Relaxed structures from a DFT study of interstitial H in amorphous In-Ga-Zn oxide (In:Ga:Zn = 2:1:1)

They can include metastable forms and reference structures, such as a clean host or a free molecule. Learned potentials proposed many of the starting structures, and made any amorphous part.

A periodic cell (Ga18HIn36O99Zn18, charge +1), relaxed in HSE06:
172
Lattice="13.0015 0 0 0 13.0015 0 0 0 13.0015" pbc="T T T"
O 0.462 0.431 0.03
O 3.195 1.704 0.02
O 12.119 6.324 0.105
Zn 7.179 2.888 0.184
In 2.744 3.669 0.197
O 0.735 4.16 0.281
Ga 2.142 12.647 0.417
In 9.573 12.584 0.396
O 7.832 6.312 0.454
O 11.277 11.386 0.536
O 6.61 1 0.575
In 1.146 6.395 0.588
O 9.629 8.699 0.693
Ga 7.862 8.145 0.82
In 3.816 8.654 0.757
O 4.43 10.644 0.794
O 5.689 4.078 0.853
Ga 9.212 5.176 0.937
O 3.141 5.575 0.952
Zn 4.719 1.337 1.129
O 5.398 7.404 1.054
O 1.87 8.293 1.196
O 11.385 3.546 1.322
Ga 10.021 2.375 1.431
O 1.116 11.281 1.403
O 8.512 3.545 1.597
O 12.138 8.672 1.725
In 12.49 12.674 1.835
O 3.265 0.008 1.871
Ga 0.789 9.537 1.945
O 8.923 11.446 2.027
O 10.566 0.712 2.085
In 10.473 9.953 2.148
O 2.421 3.276 2.314
In 0.197 3.545 2.366
O 10.01 5.926 2.405
O 7.291 8.819 2.459
Zn 6.903 0.74 2.606
O 0.989 5.671 2.686
Zn 7.287 10.717 2.732
O 0.37 1.37 2.812
O 5.472 2.086 2.823
Ga 2.876 5.047 2.796
In 4.169 11.322 2.775
In 6.126 4.082 2.913
Zn 11.309 7.266 2.896
Zn 2.399 1.437 2.959
In 5.61 7.602 3.145
O 4.114 9.101 3.143
O 6.056 12.051 3.246
O 11.566 11.356 3.419
O 4.614 5.636 3.454
O 7.36 5.569 3.7
O 10.07 8.639 3.813
O 0.888 9.486 3.787
In 9.723 12.47 3.822
O 8.318 1.066 3.857
Ga 9.167 5.275 3.888
O 9.93 3.681 4.378
O 3.208 1.132 4.62
Zn 8.335 9.121 4.648
Zn 5.01 1.712 4.724
O 12.907 3.446 4.655
O 2.453 4.697 4.677
In 0.941 6.29 4.707
O 11.903 6.541 4.709
O 8.268 11.103 4.659
O 3.407 11.333 4.694
In 12.694 1.217 4.832
Ga 12.854 10.67 4.78
O 0.667 12.327 4.837
In 2.732 9.379 4.893
Ga 9.32 2.077 5.044
O 6.563 7.997 5.037
O 10.712 0.841 5.132
O 5.863 3.555 5.076
Zn 11.45 4.548 5.342
O 2.518 7.379 5.314
Zn 6.722 11.99 5.421
In 4.348 4.926 5.524
Ga 2.412 12.726 5.487
O 9.365 6.169 5.553
Zn 7.363 6.318 5.604
In 10.688 8 5.822
O 5.839 0.535 6.013
O 11.808 9.795 6.042
O 1.184 1.433 6.248
In 1.47 3.52 6.273
O 8.853 8.784 6.549
O 1.427 10.258 6.471
O 8.606 2.331 6.684
Zn 6.944 3.338 6.671
O 3.551 3.407 6.761
O 0.988 5.696 6.795
In 5.822 8.861 6.753
O 3.833 9.069 6.766
O 4.786 6.255 7.07
O 6.698 10.699 7.122
O 7.381 5.257 7.248
O 11.286 4.54 7.284
In 2.822 7.001 7.359
O 2.972 12.626 7.369
In 9.408 5.467 7.737
In 4.914 0.758 7.812
In 8.949 10.341 7.828
In 12.849 10.364 7.845
O 10.739 7.128 7.921
In 2.929 10.56 7.968
O 12.609 12.49 8.065
In 1.258 0.849 8.248
O 9.401 12.293 8.167
In 8.244 1.067 8.335
O 6.389 2.346 8.252
O 0.502 2.91 8.276
In 12.626 5.997 8.306
Ga 3.747 3.635 8.546
O 6.123 8.085 8.699
O 2.541 5.025 8.812
O 10.926 10.07 8.787
O 3.445 1.81 8.913
In 6.133 5.984 8.864
O 6.45 12.823 8.933
In 11.486 3.209 8.97
Ga 6.241 11.033 9.043
Ga 11.04 12.699 8.978
O 10.41 1.452 9.071
O 12.953 7.923 9.081
H 6.869 8.654 9.071
O 4.564 10.367 9.226
O 2.957 7.714 9.279
Ga 11.162 8.34 9.343
O 1.373 10.362 9.329
O 9.58 4.132 9.383
O 5.19 4.266 9.483
O 7.703 9.884 9.542
Zn 1.227 3.766 9.902
O 8.013 6.283 9.852
Ga 6.365 2.878 10.103
O 12.535 4.809 10.054
Zn 4.554 8.546 10.113
O 1.253 1.204 10.332
O 7.96 1.702 10.354
In 3.151 5.886 10.609
In 1.409 8.676 10.571
Ga 8.697 4.839 10.813
Zn 8.358 7.897 10.824
O 10.261 7.924 10.842
O 11.63 12.627 10.805
In 3.276 1.373 10.991
Zn 9.821 1.818 11.005
O 5.087 6.583 10.966
O 5.337 1.68 11.06
O 2.771 3.773 11.104
O 11.74 2.497 11.246
O 5.879 11.411 11.269
Ga 12.801 0.981 11.413
In 6.815 0.279 11.515
O 7.148 4.033 11.463
O 1.696 6.877 11.619
Zn 7.605 10.42 11.564
O 3.541 9.253 11.668
O 12.739 9.348 11.71
Zn 12.114 11.082 11.797
O 8.496 12.048 11.772
O 3.021 12.321 11.819
Ga 4.243 10.963 11.952
O 9.854 4.835 12.234
O 7.26 8.686 12.157
In 11.937 4.396 12.262
In 11.34 8.121 12.644
In 5.867 5.819 12.766
O 9.378 1.597 12.861

A periodic cell (Ga18HIn36O99Zn18, charge +1), relaxed in r2SCAN:
172
Lattice="13.0015 0 0 0 13.0015 0 0 0 13.0015" pbc="T T T"
O 0.451 0.414 0.028
O 3.192 1.7 0.03
O 12.056 6.343 0.089
Zn 7.196 2.86 0.16
In 2.774 3.688 0.197
O 0.741 4.174 0.283
Ga 2.148 12.637 0.418
O 6.646 0.956 0.53
O 7.814 6.259 0.481
O 11.261 11.407 0.54
In 9.603 12.662 0.469
In 1.099 6.409 0.578
O 9.546 8.76 0.647
Ga 7.798 8.106 0.737
O 5.648 3.996 0.831
In 3.809 8.604 0.773
O 4.297 10.628 0.795
O 3.142 5.619 0.937
Ga 9.224 5.173 0.951
O 5.437 7.392 1.05
Zn 4.738 1.327 1.11
O 1.838 8.293 1.178
O 11.376 3.572 1.331
O 1.114 11.273 1.423
Ga 10.012 2.407 1.489
O 8.479 3.547 1.622
O 12.103 8.676 1.707
O 3.267 0.017 1.874
In 12.513 12.669 1.866
Ga 0.765 9.525 1.959
O 8.875 11.484 2.016
O 10.585 0.745 2.135
In 10.429 9.946 2.137
O 2.436 3.292 2.311
In 0.198 3.556 2.381
O 10.021 5.942 2.407
O 7.298 8.806 2.417
Zn 6.92 0.69 2.588
O 0.978 5.691 2.678
Zn 7.265 10.674 2.736
O 0.398 1.377 2.825
O 5.498 2.032 2.81
Ga 2.879 5.07 2.787
In 4.153 11.308 2.772
In 6.161 4.04 2.892
Zn 11.324 7.275 2.886
Zn 2.434 1.458 2.96
O 4.125 9.077 3.141
In 5.641 7.578 3.154
O 6.061 12.026 3.26
O 4.63 5.608 3.426
O 11.553 11.341 3.425
O 7.357 5.574 3.687
O 10.05 8.636 3.814
O 0.889 9.442 3.808
O 8.315 1.065 3.857
Ga 9.172 5.287 3.888
In 9.716 12.452 3.866
O 9.949 3.675 4.327
O 3.254 1.126 4.612
Zn 5.06 1.674 4.731
O 12.887 3.44 4.676
O 2.438 4.71 4.664
In 0.953 6.351 4.699
O 11.9 6.544 4.696
Zn 8.312 9.085 4.654
O 8.272 11.072 4.679
O 3.422 11.342 4.707
In 12.695 1.205 4.847
Ga 12.851 10.644 4.788
O 0.674 12.3 4.838
In 2.785 9.38 4.925
Ga 9.324 2.091 5.035
O 6.59 7.988 5.048
O 5.874 3.521 5.056
O 10.705 0.835 5.172
Zn 11.435 4.568 5.35
O 2.601 7.364 5.29
Zn 6.704 11.938 5.425
In 4.357 4.928 5.497
Ga 2.425 12.739 5.492
O 9.367 6.157 5.559
Zn 7.356 6.285 5.598
In 10.68 7.986 5.827
O 5.884 0.506 6.048
O 11.8 9.795 6.06
O 1.229 1.416 6.231
In 1.469 3.537 6.258
O 1.468 10.197 6.513
O 8.831 8.754 6.569
O 8.629 2.375 6.681
Zn 6.935 3.328 6.662
O 3.561 3.409 6.743
O 0.985 5.747 6.788
O 3.911 9.084 6.807
In 5.909 8.704 6.893
O 4.813 6.29 7.02
O 6.716 10.658 7.128
O 7.357 5.222 7.221
O 11.26 4.573 7.288
In 2.841 7.032 7.364
O 3.003 12.607 7.374
In 9.365 5.486 7.808
In 8.983 10.355 7.793
In 4.928 0.714 7.85
O 10.73 7.155 7.934
In 12.888 10.319 7.878
In 2.986 10.54 8.025
O 12.644 12.483 8.041
In 1.291 0.846 8.245
O 0.523 2.927 8.247
O 9.406 12.317 8.172
In 8.273 1.097 8.329
O 6.42 2.318 8.259
In 12.618 6.052 8.303
Ga 3.734 3.636 8.531
O 2.543 5.043 8.793
In 6.108 6.019 8.847
O 10.938 10.132 8.801
O 3.423 1.806 8.899
In 11.499 3.219 8.935
O 6.164 8.08 8.862
Ga 11.077 12.708 8.937
Ga 6.305 10.956 8.981
O 10.427 1.457 9.062
O 12.939 8.006 9.064
O 6.447 12.785 9.056
O 2.975 7.749 9.292
O 9.572 4.063 9.441
O 5.191 4.27 9.442
Ga 11.127 8.385 9.366
O 1.405 10.418 9.387
O 4.593 10.467 9.383
O 7.859 10.09 9.637
O 8.082 6.259 9.72
Zn 1.221 3.792 9.885
O 12.53 4.826 10.043
Ga 6.373 2.929 10.092
Zn 4.66 8.524 10.12
O 1.207 1.215 10.33
Zn 8.091 8.111 10.341
O 7.969 1.684 10.39
In 3.135 5.904 10.61
In 1.429 8.7 10.596
Ga 8.706 4.912 10.825
O 10.086 7.991 10.778
O 11.564 12.609 10.814
In 3.232 1.401 10.99
Zn 9.805 1.981 11.001
O 5.072 6.536 10.998
H 9.181 11.927 10.957
O 5.298 1.771 11.053
O 2.754 3.758 11.088
O 11.727 2.502 11.253
In 6.709 0.3 11.42
Ga 12.763 0.967 11.42
O 7.157 4.06 11.459
O 1.621 6.852 11.589
O 5.91 11.429 11.557
O 3.544 9.198 11.655
O 12.68 9.328 11.684
Zn 7.486 10.34 11.652
O 8.589 11.973 11.723
Zn 12.113 11.073 11.807
O 2.997 12.323 11.794
Ga 4.189 10.932 11.933
O 7.183 8.569 12.053
O 9.85 4.805 12.247
In 11.944 4.405 12.25
In 11.213 8.111 12.572
In 5.853 5.767 12.77
O 9.379 1.631 12.878

A periodic cell (Ga18HIn36O99Zn18, charge +1), relaxed in HSE06:
172
Lattice="13.0015 0 0 0 13.0015 0 0 0 13.0015" pbc="T T T"
O 0.453 0.414 0.027
O 3.212 1.725 0.021
O 12.087 6.35 0.067
Zn 7.18 2.891 0.171
In 2.74 3.684 0.196
O 0.731 4.184 0.282
Ga 2.139 12.62 0.422
O 6.64 0.987 0.529
O 7.797 6.271 0.511
O 11.277 11.397 0.534
In 9.626 12.633 0.455
In 1.111 6.405 0.584
In 3.784 8.618 0.735
O 9.597 8.725 0.671
Ga 7.847 8.114 0.758
O 4.236 10.634 0.804
O 5.679 4.042 0.861
O 3.135 5.59 0.944
Ga 9.205 5.172 0.953
Zn 4.731 1.336 1.122
O 5.374 7.406 1.074
O 1.843 8.285 1.196
O 11.397 3.554 1.322
Ga 10.035 2.388 1.444
O 1.097 11.273 1.406
O 8.517 3.524 1.585
O 12.118 8.674 1.718
O 3.255 0.02 1.868
In 12.51 12.673 1.858
Ga 0.771 9.526 1.959
O 8.903 11.464 1.998
O 10.589 0.732 2.114
In 10.455 9.942 2.142
O 2.417 3.29 2.313
In 0.2 3.558 2.38
O 10.022 5.916 2.41
O 7.284 8.811 2.405
Zn 6.909 0.709 2.596
O 0.98 5.685 2.683
Zn 7.285 10.689 2.729
O 0.377 1.378 2.821
O 5.488 2.049 2.822
Ga 2.876 5.064 2.787
In 4.144 11.314 2.776
In 6.129 4.054 2.921
Zn 11.308 7.271 2.89
Zn 2.411 1.449 2.961
In 5.615 7.623 3.156
O 4.119 9.102 3.181
O 6.049 12.027 3.225
O 4.626 5.628 3.442
O 11.554 11.349 3.415
O 7.377 5.521 3.706
O 8.33 1.058 3.839
O 10.058 8.643 3.814
O 0.905 9.489 3.798
In 9.721 12.456 3.839
Ga 9.186 5.267 3.898
O 9.949 3.665 4.369
O 3.213 1.136 4.625
O 8.261 11.088 4.641
Zn 5.025 1.674 4.74
O 12.898 3.447 4.667
O 2.446 4.721 4.665
In 0.946 6.316 4.707
O 11.907 6.545 4.703
Zn 8.329 9.105 4.679
O 3.411 11.354 4.699
In 12.693 1.218 4.839
Ga 12.856 10.668 4.776
O 0.664 12.326 4.836
In 2.767 9.397 4.934
Ga 9.326 2.069 5.035
O 6.593 7.988 5.049
O 10.713 0.826 5.147
O 5.851 3.52 5.076
O 2.506 7.405 5.349
Zn 11.442 4.558 5.363
Zn 6.691 11.933 5.418
In 4.348 4.919 5.503
Ga 2.413 12.732 5.499
O 9.378 6.164 5.556
Zn 7.372 6.283 5.585
In 10.703 7.991 5.82
O 5.842 0.488 6.045
O 11.835 9.787 6.045
O 1.192 1.435 6.246
In 1.463 3.532 6.262
O 1.473 10.276 6.502
O 8.889 8.784 6.566
O 8.6 2.308 6.671
Zn 6.943 3.325 6.671
O 3.537 3.424 6.752
O 0.975 5.691 6.79
O 3.887 9.096 6.803
In 5.866 8.694 6.873
O 4.796 6.285 7.001
O 6.723 10.623 7.095
O 7.374 5.227 7.225
O 11.251 4.558 7.3
In 2.834 7.01 7.375
O 2.991 12.628 7.383
In 9.375 5.491 7.806
In 9.007 10.337 7.831
In 4.926 0.718 7.857
O 10.744 7.138 7.926
In 12.89 10.357 7.852
In 2.98 10.561 8.015
O 12.647 12.497 8.062
In 1.287 0.865 8.248
O 9.414 12.298 8.215
In 8.256 1.067 8.334
O 6.418 2.307 8.263
O 0.512 2.927 8.267
In 12.616 6.018 8.295
Ga 3.739 3.642 8.535
O 2.556 5.05 8.809
In 6.122 6.019 8.84
O 6.122 8.061 8.823
O 10.968 10.096 8.781
O 3.435 1.816 8.905
Ga 6.306 10.946 8.924
In 11.498 3.224 8.953
Ga 11.084 12.731 8.951
O 6.449 12.768 9.014
O 10.426 1.468 9.058
O 12.953 7.94 9.077
O 2.97 7.73 9.288
O 4.599 10.476 9.345
O 9.58 4.083 9.436
O 5.211 4.275 9.418
Ga 11.16 8.359 9.352
O 1.399 10.375 9.355
O 7.835 10.067 9.625
O 8.077 6.262 9.736
Zn 1.222 3.801 9.888
O 12.529 4.827 10.046
Ga 6.372 2.919 10.085
Zn 4.641 8.537 10.085
O 1.221 1.21 10.331
O 7.965 1.649 10.38
Zn 8.147 8.092 10.401
In 3.149 5.902 10.619
In 1.417 8.672 10.569
Ga 8.705 4.902 10.824
O 10.128 7.997 10.777
O 11.585 12.618 10.814
In 3.235 1.411 10.993
O 5.298 1.752 11.029
Zn 9.81 1.951 10.987
O 5.072 6.517 11.026
H 9.147 11.93 10.954
O 2.754 3.77 11.094
O 11.738 2.511 11.251
In 6.712 0.314 11.449
Ga 12.776 0.981 11.42
O 7.173 4.029 11.444
O 1.675 6.874 11.618
O 3.56 9.22 11.639
Zn 7.429 10.35 11.618
O 5.885 11.465 11.584
O 12.698 9.327 11.676
O 8.576 11.962 11.73
Zn 12.141 11.079 11.809
O 2.986 12.338 11.799
Ga 4.173 10.952 11.943
O 7.229 8.58 12.083
O 9.849 4.844 12.249
In 11.936 4.411 12.258
In 11.247 8.113 12.568
In 5.833 5.807 12.812
O 9.423 1.582 12.853

A periodic cell (Ga18HIn36O99Zn18, charge +1), relaxed in r2SCAN:
172
Lattice="13.0015 0 0 0 13.0015 0 0 0 13.0015" pbc="T T T"
O 0.447 0.36 0.016
O 3.183 1.679 0.035
O 12.067 6.358 0.08
Zn 7.266 2.828 0.175
In 2.758 3.67 0.187
O 0.736 4.176 0.28
O 7.821 6.279 0.412
Ga 2.155 12.629 0.416
In 9.511 12.666 0.526
O 6.645 0.928 0.604
In 1.111 6.419 0.579
Ga 7.803 8.124 0.648
O 11.229 11.43 0.6
O 9.557 8.781 0.653
O 5.675 3.958 0.833
In 3.844 8.631 0.776
O 4.579 10.619 0.796
Ga 9.213 5.197 0.943
O 3.144 5.598 0.924
O 5.442 7.368 1.022
Zn 4.754 1.346 1.104
O 1.863 8.309 1.184
O 11.377 3.58 1.349
O 1.126 11.265 1.442
Ga 10.006 2.426 1.538
O 8.476 3.595 1.687
O 12.106 8.68 1.72
In 12.493 12.662 1.89
O 3.291 12.986 1.869
Ga 0.769 9.519 1.98
O 10.554 0.744 2.152
In 10.435 9.96 2.161
O 8.858 11.466 2.168
O 2.431 3.277 2.303
In 0.201 3.557 2.383
O 10.005 5.965 2.403
O 7.307 8.784 2.366
Zn 7.142 10.636 2.454
Zn 6.922 0.69 2.648
O 0.987 5.689 2.67
O 0.395 1.37 2.815
O 5.488 2.022 2.832
Ga 2.884 5.056 2.776
In 4.177 11.299 2.773
Zn 2.432 1.437 2.935
In 6.177 4.032 2.891
Zn 11.312 7.285 2.892
In 5.662 7.544 3.125
O 4.131 9.072 3.106
O 6.126 11.949 3.328
O 4.626 5.599 3.412
O 11.56 11.334 3.482
O 7.337 5.615 3.678
O 10.025 8.66 3.833
O 0.871 9.425 3.831
O 8.312 1.042 3.918
Ga 9.147 5.274 3.865
In 9.724 12.431 3.972
O 9.941 3.669 4.308
O 3.231 1.121 4.598
Zn 8.278 9.148 4.628
Zn 5.019 1.72 4.746
O 12.895 3.452 4.665
O 2.443 4.692 4.657
In 0.953 6.339 4.687
O 11.901 6.561 4.697
O 3.432 11.323 4.704
In 12.708 1.215 4.845
O 0.683 12.306 4.839
In 2.787 9.354 4.896
Ga 12.877 10.635 4.86
O 6.557 8.033 5.026
Ga 9.326 2.099 5.061
O 5.878 3.542 5.053
O 8.446 11.132 5.116
O 10.726 0.868 5.204
Zn 11.426 4.567 5.33
O 2.612 7.338 5.265
Zn 6.657 11.938 5.398
In 4.358 4.945 5.492
O 9.374 6.126 5.545
Ga 2.43 12.728 5.482
Zn 7.377 6.355 5.601
In 10.64 7.981 5.823
O 5.861 0.533 6.013
O 11.769 9.799 6.145
O 1.226 1.427 6.243
In 1.481 3.534 6.261
O 1.433 10.203 6.468
O 8.773 8.691 6.558
O 8.644 2.412 6.709
Zn 6.928 3.332 6.665
O 3.576 3.413 6.745
O 1.004 5.746 6.78
O 3.859 9.046 6.795
In 5.866 8.698 6.913
O 4.813 6.298 7.025
O 6.566 10.675 7.125
O 7.343 5.241 7.2
O 11.282 4.55 7.273
In 2.84 7.028 7.361
In 8.749 10.533 7.423
O 2.996 12.604 7.358
In 4.956 0.704 7.838
In 9.355 5.427 7.772
O 10.716 7.1 7.906
In 12.907 10.293 7.905
In 2.984 10.544 7.983
O 12.651 12.45 8.035
O 9.473 12.329 8.096
In 1.31 0.839 8.25
In 8.272 1.087 8.338
O 6.415 2.33 8.259
O 0.525 2.916 8.27
In 12.634 6.03 8.279
Ga 3.757 3.621 8.538
O 2.558 5.03 8.791
O 10.793 10.037 8.831
O 3.455 1.788 8.904
In 6.106 5.995 8.856
O 6.145 8.062 8.878
Ga 11.095 12.794 8.914
In 11.502 3.239 8.965
O 12.893 8.043 9.027
O 6.505 12.791 8.963
O 10.418 1.492 9.073
Ga 6.29 10.972 9.128
O 2.941 7.745 9.299
O 4.557 10.419 9.328
O 9.596 4.11 9.443
Ga 11.068 8.228 9.359
O 1.411 10.411 9.369
O 5.198 4.249 9.477
O 7.923 10.097 9.508
H 10.331 10.415 9.597
O 8.068 6.268 9.724
Zn 1.239 3.778 9.891
O 12.552 4.846 10.044
Ga 6.391 2.894 10.114
Zn 4.633 8.52 10.129
Zn 7.991 8.163 10.225
O 1.261 1.193 10.339
O 7.988 1.715 10.379
In 3.123 5.903 10.613
In 1.423 8.72 10.614
Ga 8.702 4.929 10.83
O 10.052 8.012 10.801
O 11.643 12.605 10.763
In 3.294 1.355 10.995
O 5.058 6.537 11.005
O 5.36 1.69 11.083
Zn 9.814 1.905 11.054
O 2.772 3.753 11.088
O 11.74 2.491 11.263
O 5.968 11.368 11.289
Ga 12.798 0.964 11.406
In 6.839 0.257 11.491
O 7.161 4.062 11.475
O 1.61 6.869 11.588
Zn 7.767 10.427 11.6
O 3.55 9.225 11.685
O 12.67 9.375 11.684
O 8.578 12.085 11.827
O 3.07 12.287 11.834
Ga 4.309 10.926 11.935
Zn 12.116 11.133 11.899
O 7.215 8.694 11.997
In 11.937 4.406 12.264
O 9.853 4.809 12.251
In 11.222 8.133 12.578
In 5.852 5.722 12.755
O 9.312 1.707 12.933

A periodic cell (Ga18HIn36O99Zn18, charge +1), relaxed in HSE06:
172
Lattice="13.0015 0 0 0 13.0015 0 0 0 13.0015" pbc="T T T"
O 0.45 0.361 0.011
O 3.196 1.702 0.026
O 12.093 6.37 0.053
Zn 7.246 2.863 0.189
In 2.718 3.665 0.184
O 0.722 4.191 0.281
O 7.803 6.289 0.442
Ga 2.148 12.617 0.417
In 9.537 12.643 0.523
O 6.638 0.966 0.608
In 1.12 6.42 0.581
O 11.245 11.424 0.598
Ga 7.846 8.132 0.66
O 9.599 8.754 0.67
In 3.829 8.652 0.755
O 4.543 10.628 0.803
O 5.702 4.007 0.866
Ga 9.195 5.195 0.946
O 3.133 5.569 0.929
Zn 4.743 1.359 1.116
O 5.382 7.375 1.055
O 1.871 8.306 1.193
O 11.399 3.565 1.343
O 1.111 11.266 1.422
Ga 10.03 2.409 1.495
O 8.513 3.571 1.651
O 12.119 8.678 1.728
In 12.491 12.67 1.881
O 3.28 12.989 1.866
Ga 0.775 9.521 1.975
O 10.56 0.735 2.139
In 10.462 9.955 2.161
O 8.888 11.449 2.162
O 2.41 3.276 2.305
In 0.202 3.562 2.386
O 10.007 5.942 2.405
O 7.291 8.791 2.351
Zn 7.164 10.649 2.446
Zn 6.912 0.712 2.658
O 0.991 5.689 2.675
O 0.376 1.369 2.815
O 5.478 2.041 2.843
Ga 2.879 5.052 2.776
In 4.174 11.307 2.777
Zn 2.409 1.43 2.939
In 6.139 4.05 2.92
Zn 11.3 7.28 2.893
In 5.637 7.586 3.133
O 4.125 9.094 3.134
O 6.121 11.95 3.303
O 4.618 5.619 3.432
O 11.563 11.343 3.47
O 7.353 5.567 3.693
O 10.037 8.666 3.83
O 0.891 9.471 3.818
O 8.325 1.03 3.905
Ga 9.159 5.258 3.874
In 9.727 12.427 3.959
O 9.936 3.663 4.346
O 3.187 1.129 4.613
Zn 8.298 9.157 4.65
O 12.901 3.461 4.656
O 2.447 4.7 4.659
In 0.946 6.304 4.697
O 11.908 6.563 4.703
O 3.423 11.331 4.692
In 12.707 1.227 4.842
Zn 4.981 1.722 4.751
Ga 12.875 10.657 4.832
In 2.774 9.368 4.904
O 0.671 12.327 4.854
O 6.564 8.028 5.033
Ga 9.328 2.078 5.06
O 5.851 3.543 5.071
O 8.442 11.147 5.102
O 10.734 0.859 5.181
Zn 11.428 4.558 5.344
O 2.527 7.374 5.318
Zn 6.652 11.945 5.391
In 4.345 4.937 5.502
O 9.383 6.135 5.541
Ga 2.422 12.714 5.489
Zn 7.388 6.343 5.587
In 10.662 7.985 5.815
O 5.814 0.518 6.004
O 11.81 9.788 6.125
O 1.185 1.454 6.261
In 1.475 3.534 6.267
O 1.455 10.26 6.465
O 8.827 8.718 6.555
O 8.614 2.347 6.697
Zn 6.933 3.327 6.671
O 3.551 3.428 6.758
O 0.995 5.695 6.785
O 3.851 9.053 6.79
In 5.84 8.689 6.905
O 4.799 6.29 7.013
O 6.58 10.643 7.105
O 7.36 5.241 7.203
O 11.27 4.538 7.285
In 2.839 7.018 7.37
In 8.742 10.533 7.434
O 2.982 12.618 7.365
In 4.949 0.717 7.835
In 9.363 5.436 7.775
O 10.727 7.09 7.896
In 12.917 10.341 7.868
In 2.982 10.555 7.979
O 12.651 12.469 8.049
O 9.474 12.311 8.122
In 1.305 0.858 8.251
In 8.257 1.062 8.341
O 6.41 2.322 8.261
O 0.513 2.914 8.301
In 12.629 6.001 8.272
Ga 3.759 3.628 8.548
O 2.569 5.039 8.809
In 6.119 5.988 8.849
O 10.844 10.02 8.81
O 3.464 1.797 8.911
O 6.123 8.038 8.854
O 6.498 12.776 8.902
Ga 11.095 12.806 8.92
In 11.498 3.241 8.983
O 12.904 7.974 9.041
O 10.415 1.496 9.071
Ga 6.283 10.971 9.092
O 2.939 7.731 9.296
Ga 11.093 8.215 9.344
O 1.401 10.368 9.338
O 4.561 10.415 9.297
O 9.599 4.124 9.437
O 5.216 4.251 9.461
O 7.9 10.085 9.5
H 10.423 10.417 9.584
O 8.062 6.264 9.736
Zn 1.234 3.804 9.895
O 12.541 4.85 10.045
Ga 6.39 2.878 10.111
Zn 4.622 8.522 10.111
O 1.278 1.156 10.337
Zn 8.018 8.151 10.253
O 7.98 1.679 10.37
In 3.135 5.903 10.623
In 1.399 8.688 10.581
Ga 8.699 4.914 10.829
O 10.077 8.029 10.787
O 11.649 12.61 10.762
In 3.296 1.357 10.997
Zn 9.819 1.867 11.04
O 5.056 6.517 11.031
O 5.359 1.67 11.066
O 2.763 3.764 11.094
O 11.756 2.498 11.256
O 5.948 11.402 11.28
Ga 12.809 0.97 11.4
In 6.84 0.27 11.533
O 7.175 4.03 11.466
O 1.654 6.886 11.608
Zn 7.726 10.437 11.564
O 3.573 9.241 11.678
O 12.672 9.372 11.668
O 3.07 12.299 11.844
Ga 4.305 10.94 11.94
Zn 12.142 11.138 11.904
O 8.546 12.079 11.869
O 7.247 8.694 12.018
In 11.927 4.411 12.272
O 9.852 4.845 12.253
In 11.239 8.131 12.563
In 5.832 5.761 12.796
O 9.362 1.659 12.911
